Relaxed structures from a DFT study of interstitial La at the Lomer edge dislocation in Si (Fd-3m)

They can include metastable forms and reference structures, such as a clean host or a free molecule. Learned potentials proposed many of the starting structures, and made any amorphous part.

The defect in the dipole's cell (LaSi560, charge +3), relaxed in r2SCAN:
561
Lattice="19.118 -19.3038 -1.9265 19.1181 19.3038 1.9234 0 0 15.3992" pbc="T T T"
Si 33.172 -4.959 -0.07
Si 21.443 -15.624 0.016
Si 17.697 -15.422 0.003
Si 23.507 -11.674 0.003
Si 12.172 -11.566 0.002
Si 15.926 -11.628 0.003
Si 19.689 -11.631 0.003
Si 10.227 -10.305 0.002
Si 14.066 -10.263 0.001
Si 17.808 -10.261 0.002
Si 21.603 -10.265 0
Si 25.48 -10.348 -0.001
Si 8.255 -6.471 0.005
Si 12.097 -6.454 0.003
Si 15.814 -6.282 0.002
Si 19.523 -6.164 0.001
Si 31.142 -6.197 -0.036
Si 23.386 -6.15 -0.002
Si 27.296 -6.094 -0.013
Si 10.169 -5.227 0.004
Si 6.464 -5.016 0.007
Si 13.879 -5.004 0.003
Si 17.568 -4.792 0.001
Si 21.39 -4.786 0
Si 25.273 -4.743 -0.004
Si 29.231 -4.668 -0.023
Si 8.982 -1.237 0.002
Si 11.367 -1.234 0.003
Si 31.824 -0.936 0.006
Si 34.26 -0.946 -0.018
Si 14.98 -0.758 0.001
Si 5.394 -0.745 0.006
Si 18.866 -0.701 0.001
Si 22.756 -0.667 0.001
Si 26.717 -0.569 -0.001
Si 1.566 -0.488 0.014
Si 19.469 -16.866 0.079
Si 18.881 -18.193 1.937
Si 23.486 -13.04 1.95
Si 15.869 -12.925 1.937
Si 10.205 -9.018 1.925
Si 14.051 -8.981 1.927
Si 29.274 -8.996 1.927
Si 17.789 -8.937 1.93
Si 21.569 -8.897 1.931
Si 25.445 -8.932 1.93
Si 8.264 -7.753 1.927
Si 12.119 -7.729 1.926
Si 15.89 -7.59 1.928
Si 19.632 -7.521 1.928
Si 23.484 -7.536 1.928
Si 27.363 -7.513 1.928
Si 10.155 -3.982 1.928
Si 6.54 -3.709 1.93
Si 13.781 -3.703 1.927
Si 33.09 -3.744 1.926
Si 17.377 -3.44 1.926
Si 21.206 -3.422 1.925
Si 25.132 -3.356 1.925
Si 29.142 -3.266 1.932
Si 8.467 -2.46 1.928
Si 11.849 -2.469 1.929
Si 4.942 -2.067 1.935
Si 15.388 -2.088 1.926
Si 19.195 -2.043 1.926
Si 23.054 -2.021 1.926
Si 27.02 -1.933 1.927
Si 7.967 1.903 1.933
Si 12.468 1.888 1.928
Si 16.481 2.016 1.926
Si 20.361 2.049 1.926
Si 24.186 2.085 1.927
Si 31.2 2.342 1.932
Si 27.775 2.414 1.929
Si 10.221 3.099 1.929
Si 14.371 3.326 1.927
Si 6.11 3.382 1.936
Si 18.333 3.422 1.926
Si 22.184 3.446 1.926
Si 33.127 3.607 1.928
Si 25.824 3.673 1.926
Si 29.499 3.899 1.926
Si 12.132 7.44 1.925
Si 8.261 7.463 1.926
Si 16.052 7.535 1.926
Si 19.905 7.542 1.927
Si 23.641 7.613 1.927
Si 27.421 7.726 1.926
Si 10.191 8.878 1.923
Si 14.058 8.879 1.924
Si 17.969 8.922 1.927
Si 21.739 8.975 1.928
Si 25.486 8.995 1.927
Si 16.024 13.044 1.915
Si 23.646 13.011 1.935
Si 19.914 13.136 1.945
Si 17.979 14.475 1.948
Si 21.87 14.508 1.942
La 17.973 17.885 1.949
Si 17.73 -14.264 2.017
Si 21.506 -14.346 1.98
Si 19.658 -12.937 1.964
Si 34.895 -2.268 1.982
Si 31.308 -2.189 1.956
Si 4.012 2.105 1.963
Si 35.08 2.364 1.958
Si 12.17 -11.578 3.837
Si 10.228 -10.313 3.843
Si 12.095 -6.453 3.849
Si 28.273 1.158 3.848
Si 21.977 4.801 3.849
Si 25.675 4.995 3.839
Si 33.122 4.99 3.821
Si 29.403 5.188 3.831
Si 23.734 6.288 3.844
Si 27.468 6.431 3.839
Si 31.314 6.437 3.833
Si 21.717 10.322 3.849
Si 25.461 10.288 3.849
Si 19.339 -17.06 3.935
Si 21.333 -15.74 3.89
Si 23.508 -11.668 3.876
Si 15.907 -11.622 3.864
Si 19.691 -11.616 3.89
Si 14.053 -10.258 3.855
Si 17.799 -10.262 3.859
Si 21.606 -10.256 3.87
Si 25.482 -10.344 3.865
Si 8.257 -6.476 3.852
Si 15.812 -6.279 3.851
Si 19.523 -6.159 3.852
Si 31.154 -6.189 3.887
Si 23.39 -6.142 3.852
Si 27.301 -6.09 3.866
Si 10.168 -5.227 3.851
Si 6.466 -5.02 3.853
Si 13.877 -5.003 3.851
Si 33.183 -4.947 3.937
Si 17.567 -4.79 3.851
Si 21.391 -4.784 3.852
Si 25.278 -4.739 3.855
Si 29.238 -4.668 3.882
Si 8.975 -1.234 3.854
Si 11.361 -1.231 3.852
Si 34.416 -0.952 3.876
Si 31.939 -0.916 3.862
Si 14.98 -0.757 3.851
Si 5.356 -0.734 3.861
Si 18.867 -0.701 3.851
Si 22.758 -0.666 3.851
Si 1.389 -0.56 3.896
Si 26.722 -0.566 3.854
Si 12.844 0.541 3.852
Si 7.523 0.56 3.854
Si 3.564 0.736 3.864
Si 16.8 0.666 3.851
Si 20.691 0.706 3.851
Si 24.585 0.751 3.852
Si 30.71 1.096 3.857
Si 35.559 1.07 3.856
Si 10.212 4.555 3.854
Si 14.242 4.718 3.852
Si 6.206 4.769 3.865
Si 18.148 4.789 3.851
Si 8.263 6.03 3.857
Si 12.175 6.003 3.853
Si 16.137 6.139 3.852
Si 20.015 6.174 3.85
Si 14.027 10.302 3.851
Si 17.947 10.312 3.851
Si 12.078 11.722 3.855
Si 16.002 11.661 3.855
Si 19.848 11.734 3.853
Si 23.606 11.681 3.852
Si 22.041 15.891 3.855
Si 20.24 17.352 3.925
Si 17.566 -15.619 3.956
Si 18.001 15.841 3.971
Si 27.724 2.439 5.744
Si 33.064 3.651 5.717
Si 18.844 -18.552 5.75
Si 21.455 -14.405 5.813
Si 23.449 -13.078 5.792
Si 19.619 -12.983 5.81
Si 15.843 -12.938 5.786
Si 10.209 -9.031 5.774
Si 14.04 -8.973 5.776
Si 29.275 -9.001 5.793
Si 17.781 -8.929 5.779
Si 21.577 -8.874 5.782
Si 25.452 -8.921 5.786
Si 8.27 -7.761 5.774
Si 12.111 -7.725 5.775
Si 15.883 -7.585 5.777
Si 19.629 -7.516 5.779
Si 23.493 -7.522 5.781
Si 27.37 -7.511 5.792
Si 10.164 -3.983 5.776
Si 6.547 -3.712 5.775
Si 13.786 -3.703 5.774
Si 17.382 -3.437 5.775
Si 21.215 -3.417 5.775
Si 25.155 -3.344 5.778
Si 29.227 -3.203 5.809
Si 8.473 -2.467 5.777
Si 11.855 -2.469 5.774
Si 4.94 -2.087 5.775
Si 15.392 -2.087 5.776
Si 35.238 -2.116 5.801
Si 19.2 -2.041 5.776
Si 23.064 -2.016 5.778
Si 27.05 -1.918 5.785
Si 7.952 1.899 5.779
Si 12.463 1.888 5.777
Si 16.476 2.015 5.776
Si 20.35 2.049 5.774
Si 3.975 2.065 5.792
Si 24.165 2.089 5.772
Si 34.843 2.202 5.816
Si 31.134 2.402 5.759
Si 10.211 3.095 5.776
Si 14.366 3.325 5.776
Si 6.077 3.361 5.78
Si 18.326 3.423 5.775
Si 22.169 3.448 5.774
Si 25.787 3.69 5.76
Si 29.435 3.935 5.753
Si 12.133 7.441 5.779
Si 8.261 7.465 5.784
Si 16.052 7.535 5.777
Si 19.905 7.542 5.774
Si 23.642 7.61 5.768
Si 27.42 7.72 5.763
Si 10.192 8.879 5.784
Si 14.059 8.88 5.781
Si 17.969 8.922 5.777
Si 21.74 8.975 5.771
Si 25.487 8.991 5.768
Si 16.019 13.032 5.8
Si 23.647 13.009 5.77
Si 19.928 13.12 5.766
Si 21.874 14.509 5.778
Si 17.673 -14.32 5.857
Si 33.282 -3.546 5.875
Si 31.432 -2.062 5.852
Si 17.985 14.433 5.851
Si 19.198 -17.211 7.692
Si 17.424 -15.769 7.7
Si 21.239 -15.824 7.698
Si 23.505 -11.669 7.696
Si 12.17 -11.592 7.698
Si 15.889 -11.616 7.699
Si 19.69 -11.606 7.697
Si 25.478 -10.351 7.7
Si 10.229 -10.32 7.7
Si 14.04 -10.252 7.701
Si 17.789 -10.263 7.7
Si 21.607 -10.252 7.7
Si 8.264 -6.481 7.699
Si 12.097 -6.453 7.7
Si 15.813 -6.275 7.7
Si 19.526 -6.154 7.701
Si 23.402 -6.13 7.703
Si 27.325 -6.069 7.715
Si 31.199 -6.149 7.731
Si 10.172 -5.227 7.7
Si 6.476 -5.025 7.697
Si 13.879 -5.001 7.7
Si 17.57 -4.787 7.701
Si 21.397 -4.78 7.701
Si 25.294 -4.729 7.705
Si 29.275 -4.639 7.727
Si 8.989 -1.24 7.701
Si 11.371 -1.237 7.701
Si 5.397 -0.757 7.699
Si 14.979 -0.758 7.701
Si 1.516 -0.681 7.695
Si 18.863 -0.701 7.701
Si 22.747 -0.663 7.701
Si 35.863 -0.691 7.663
Si 26.696 -0.551 7.702
Si 31.972 -0.582 7.677
Si 7.537 0.548 7.699
Si 12.844 0.54 7.701
Si 3.599 0.686 7.697
Si 16.797 0.666 7.701
Si 20.682 0.709 7.701
Si 24.564 0.76 7.702
Si 34.138 0.803 7.668
Si 28.167 1.232 7.696
Si 30.549 1.224 7.699
Si 10.203 4.549 7.701
Si 14.238 4.716 7.701
Si 6.186 4.755 7.704
Si 18.144 4.79 7.7
Si 21.97 4.804 7.698
Si 25.66 5.002 7.687
Si 33.093 4.986 7.659
Si 29.377 5.199 7.68
Si 8.247 6.017 7.702
Si 12.169 5.997 7.701
Si 16.135 6.136 7.701
Si 20.011 6.176 7.699
Si 23.723 6.296 7.694
Si 27.448 6.444 7.69
Si 31.296 6.438 7.68
Si 14.035 10.299 7.713
Si 17.959 10.309 7.704
Si 21.723 10.32 7.694
Si 25.464 10.283 7.695
Si 12.08 11.71 7.736
Si 16.015 11.652 7.727
Si 19.859 11.737 7.697
Si 23.61 11.681 7.694
Si 18.128 15.946 7.662
Si 22.037 15.889 7.687
Si 20.2 17.299 7.689
Si 33.251 -4.898 7.767
Si 17.673 -14.314 9.537
Si 18.86 -18.547 9.643
Si 21.465 -14.389 9.57
Si 23.456 -13.069 9.601
Si 19.62 -12.978 9.588
Si 15.841 -12.932 9.616
Si 10.208 -9.031 9.627
Si 14.039 -8.973 9.626
Si 29.27 -9.01 9.621
Si 17.78 -8.929 9.621
Si 21.577 -8.876 9.618
Si 25.447 -8.928 9.62
Si 8.269 -7.759 9.626
Si 12.11 -7.724 9.627
Si 15.882 -7.585 9.624
Si 19.629 -7.517 9.623
Si 23.493 -7.524 9.622
Si 27.365 -7.519 9.621
Si 10.178 -3.986 9.627
Si 6.572 -3.723 9.624
Si 13.794 -3.705 9.626
Si 17.387 -3.437 9.626
Si 21.221 -3.415 9.626
Si 33.418 -3.413 9.617
Si 25.171 -3.335 9.626
Si 29.298 -3.144 9.623
Si 8.49 -2.471 9.626
Si 11.866 -2.47 9.626
Si 4.976 -2.095 9.623
Si 15.397 -2.087 9.626
Si 35.53 -2.053 9.603
Si 19.204 -2.04 9.626
Si 23.07 -2.012 9.626
Si 27.071 -1.902 9.624
Si 31.57 -1.923 9.619
Si 7.94 1.896 9.623
Si 12.458 1.885 9.626
Si 3.947 2.049 9.613
Si 16.471 2.015 9.626
Si 20.338 2.05 9.625
Si 24.141 2.094 9.625
Si 34.559 2.13 9.614
Si 27.664 2.468 9.623
Si 31.055 2.461 9.621
Si 10.204 3.092 9.625
Si 14.361 3.324 9.626
Si 6.056 3.353 9.621
Si 18.318 3.423 9.626
Si 22.152 3.452 9.625
Si 25.741 3.715 9.626
Si 32.957 3.736 9.623
Si 29.36 3.974 9.624
Si 12.131 7.432 9.628
Si 8.253 7.453 9.626
Si 16.057 7.532 9.627
Si 19.911 7.539 9.625
Si 23.641 7.612 9.625
Si 27.417 7.719 9.625
Si 10.183 8.859 9.629
Si 14.06 8.867 9.629
Si 17.978 8.917 9.626
Si 21.74 8.98 9.625
Si 25.485 8.996 9.625
Si 23.657 13.005 9.616
Si 16.082 13.076 9.636
Si 19.932 13.136 9.604
Si 18.04 14.516 9.592
Si 21.891 14.505 9.611
Si 19.374 -17.016 11.418
Si 17.566 -15.605 11.447
Si 21.363 -15.704 11.5
Si 23.503 -11.675 11.528
Si 15.906 -11.621 11.54
Si 19.691 -11.616 11.511
Si 25.476 -10.355 11.537
Si 14.052 -10.256 11.548
Si 17.798 -10.261 11.543
Si 21.605 -10.257 11.53
Si 19.526 -6.159 11.549
Si 31.184 -6.161 11.51
Si 23.397 -6.139 11.548
Si 27.317 -6.077 11.533
Si 33.234 -4.911 11.454
Si 21.395 -4.783 11.549
Si 25.288 -4.734 11.545
Si 29.264 -4.645 11.516
Si 8.993 -1.24 11.549
Si 5.408 -0.757 11.545
Si 1.545 -0.658 11.515
Si 35.862 -0.686 11.541
Si 26.692 -0.551 11.546
Si 7.544 0.552 11.55
Si 3.624 0.702 11.54
Si 24.562 0.761 11.549
Si 30.542 1.229 11.544
Si 10.204 4.547 11.549
Si 6.188 4.756 11.537
Si 8.248 6.014 11.546
Si 14.04 10.3 11.546
Si 21.718 10.331 11.549
Si 12.075 11.697 11.544
Si 16.03 11.65 11.536
Si 23.607 11.69 11.549
Si 19.853 11.754 11.54
Si 18.265 15.871 11.527
Si 22.1 15.856 11.544
Si 20.288 17.261 11.537
Si 12.168 -11.576 11.566
Si 10.225 -10.309 11.56
Si 8.263 -6.477 11.552
Si 12.099 -6.454 11.554
Si 15.815 -6.279 11.551
Si 10.173 -5.228 11.554
Si 6.474 -5.022 11.552
Si 13.881 -5.003 11.552
Si 17.571 -4.79 11.55
Si 11.374 -1.238 11.552
Si 14.98 -0.758 11.551
Si 18.862 -0.701 11.551
Si 22.745 -0.663 11.55
Si 31.955 -0.585 11.564
Si 12.845 0.54 11.551
Si 16.797 0.666 11.551
Si 20.682 0.709 11.55
Si 34.124 0.801 11.565
Si 28.162 1.233 11.552
Si 14.239 4.715 11.551
Si 18.146 4.789 11.552
Si 21.971 4.804 11.553
Si 25.658 5.005 11.562
Si 33.088 4.997 11.578
Si 29.375 5.202 11.567
Si 12.17 5.993 11.551
Si 16.137 6.135 11.551
Si 20.012 6.176 11.552
Si 23.721 6.3 11.558
Si 27.447 6.446 11.561
Si 31.291 6.446 11.566
Si 17.968 10.306 11.55
Si 25.461 10.288 11.552
Si 35.124 -2.158 13.328
Si 21.499 -14.351 13.442
Si 17.732 -14.263 13.394
Si 19.659 -12.934 13.438
Si 33.196 -3.592 13.37
Si 29.195 -3.215 13.438
Si 31.385 -2.063 13.383
Si 3.995 2.089 13.439
Si 34.828 2.221 13.391
Si 18.024 14.444 13.407
Si 19.021 -17.994 13.49
Si 23.482 -13.045 13.459
Si 15.869 -12.924 13.466
Si 10.204 -9.016 13.479
Si 14.051 -8.98 13.476
Si 29.269 -9.006 13.456
Si 17.789 -8.936 13.472
Si 21.569 -8.897 13.468
Si 25.444 -8.935 13.464
Si 8.264 -7.75 13.48
Si 12.119 -7.728 13.478
Si 15.89 -7.589 13.475
Si 19.633 -7.521 13.473
Si 23.485 -7.536 13.469
Si 27.362 -7.519 13.459
Si 10.164 -3.983 13.478
Si 6.554 -3.716 13.479
Si 13.787 -3.705 13.478
Si 17.381 -3.44 13.476
Si 21.212 -3.42 13.475
Si 25.145 -3.349 13.471
Si 8.477 -2.463 13.475
Si 11.858 -2.471 13.479
Si 4.961 -2.075 13.478
Si 15.392 -2.088 13.476
Si 19.198 -2.042 13.476
Si 23.058 -2.017 13.473
Si 27.034 -1.918 13.464
Si 7.959 1.899 13.472
Si 12.464 1.886 13.476
Si 16.477 2.015 13.476
Si 20.351 2.049 13.477
Si 24.165 2.089 13.479
Si 27.72 2.445 13.501
Si 31.131 2.402 13.484
Si 10.215 3.096 13.476
Si 14.367 3.325 13.477
Si 6.094 3.375 13.468
Si 18.327 3.422 13.477
Si 22.169 3.449 13.477
Si 25.782 3.695 13.49
Si 33.049 3.671 13.523
Si 29.433 3.938 13.495
Si 12.133 7.435 13.473
Si 8.253 7.451 13.469
Si 16.057 7.533 13.475
Si 19.91 7.541 13.478
Si 23.637 7.619 13.483
Si 27.417 7.725 13.487
Si 10.183 8.859 13.468
Si 14.063 8.873 13.47
Si 17.977 8.918 13.475
Si 21.734 8.988 13.479
Si 25.483 8.999 13.482
Si 16.052 13.045 13.453
Si 23.657 13.006 13.484
Si 19.948 13.115 13.49
Si 21.891 14.509 13.478
Si 18.093 15.81 15.341
Si 12.845 0.541 15.402
Si 7.544 0.566 15.404
Si 16.8 0.666 15.401
Si 20.69 0.706 15.4
Si 3.67 0.803 15.405
Si 24.582 0.751 15.399
Si 30.684 1.119 15.396
Si 28.254 1.167 15.402
Si 35.48 1.162 15.39
Si 10.211 4.551 15.401
Si 14.242 4.717 15.401
Si 6.201 4.763 15.399
Si 18.149 4.789 15.401
Si 21.979 4.801 15.403
Si 25.675 4.998 15.412
Si 33.125 4.989 15.433
Si 29.403 5.188 15.419
Si 8.259 6.023 15.4
Si 12.175 6 15.4
Si 16.139 6.137 15.401
Si 20.017 6.175 15.402
Si 23.733 6.293 15.405
Si 27.467 6.433 15.41
Si 31.315 6.437 15.415
Si 14.033 10.301 15.393
Si 17.956 10.308 15.399
Si 21.716 10.328 15.411
Si 25.459 10.292 15.406
Si 12.074 11.706 15.366
Si 16.016 11.656 15.385
Si 19.848 11.745 15.414
Si 23.605 11.687 15.409
Si 22.074 15.867 15.423
Si 20.283 17.323 15.367
